Relaxed point defects in Nd3SbTe2 (Immm)

Each is one defect in a periodic cell, named by the atoms that it adds and removes. Nearby atoms may have rearranged, and its site needn't be the most stable one. Unless it was free, the lattice is the bulk crystal's, which may come from another functional.

One interstitial Ni atom (Nd36NiSb12Te24), relaxed in r2SCAN+rVV10 with the lattice free:
73
Lattice="0 -12.6731 0 -13.4645 6.3365 0 0 -6.3365 -13.4987" pbc="T T T"
Nd -6.719 -9.505 -11.355
Nd -11.231 -3.168 -11.355
Nd -2.243 -15.89 -11.331
Nd -11.191 -9.493 -11.342
Te -2.243 -6.406 -11.328
Nd -6.758 -3.157 -11.342
Te -6.712 -12.667 -11.216
Te -2.243 -12.738 -11.236
Nd -2.243 -9.605 -11.211
Te -11.238 -6.331 -11.216
Te -6.772 -6.331 -11.198
Te -11.178 0.005 -11.198
Te -13.458 -9.532 -9.048
Te -8.954 -9.515 -9.014
Te -4.511 -9.533 -8.998
Te -13.438 -3.197 -8.998
Te -8.996 -3.179 -9.014
Te -4.491 -3.196 -9.048
Nd -4.469 -12.703 -8.899
Nd -0.016 -12.703 -8.899
Nd -4.459 -6.362 -8.945
Nd -0.026 -6.362 -8.945
Nd -8.999 -6.347 -8.917
Nd -8.95 -0.011 -8.917
Nd -11.24 -9.521 -6.775
Sb -6.724 -6.352 -6.777
Sb -2.243 -6.365 -6.771
Nd -6.709 -3.184 -6.775
Nd -2.243 -3.194 -6.769
Sb -11.226 -0.015 -6.777
Sb -2.243 -12.702 -6.735
Nd -6.709 -9.521 -6.73
Nd -2.243 -9.53 -6.737
Sb -11.226 -6.352 -6.729
Nd -11.24 -3.184 -6.73
Sb -6.724 -0.015 -6.729
Nd -4.459 -12.698 -4.56
Nd -0.026 -12.698 -4.56
Nd -4.469 -6.366 -4.607
Nd -0.016 -6.366 -4.607
Nd -8.95 -6.347 -4.589
Nd -8.999 -0.011 -4.589
Te -8.996 -9.515 -4.492
Te -4.491 -9.532 -4.458
Te -13.458 -3.196 -4.458
Te -8.954 -3.179 -4.492
Te -4.511 -3.197 -4.508
Te -13.438 3.14 -4.508
Te -2.243 -6.401 -2.269
Te -11.178 -6.331 -2.308
Te -6.712 -6.331 -2.29
Nd -2.243 -3.268 -2.295
Te -11.238 0.006 -2.29
Te -6.772 0.005 -2.308
Nd -2.243 -9.554 -2.175
Nd -6.758 -9.493 -2.163
Nd -11.191 -3.157 -2.163
Nd -6.719 -3.168 -2.15
Te -2.243 -0.07 -2.178
Nd -11.231 3.169 -2.15
Sb -4.493 -9.48 -0.004
Nd -13.32 -6.28 -0.004
Nd -8.951 -6.328 -0.004
Nd -4.509 -6.316 -0.004
Sb -8.961 -3.156 -0.004
Sb -13.456 -3.143 -0.004
Sb -4.415 -3.125 -0.004
Sb -0.07 -3.125 -0.004
Ni -2.243 -1.592 -0.004
Nd -13.441 0.021 -0.004
Nd -8.998 0.008 -0.004
Nd -4.629 0.057 -0.004
Sb -8.988 3.18 -0.004
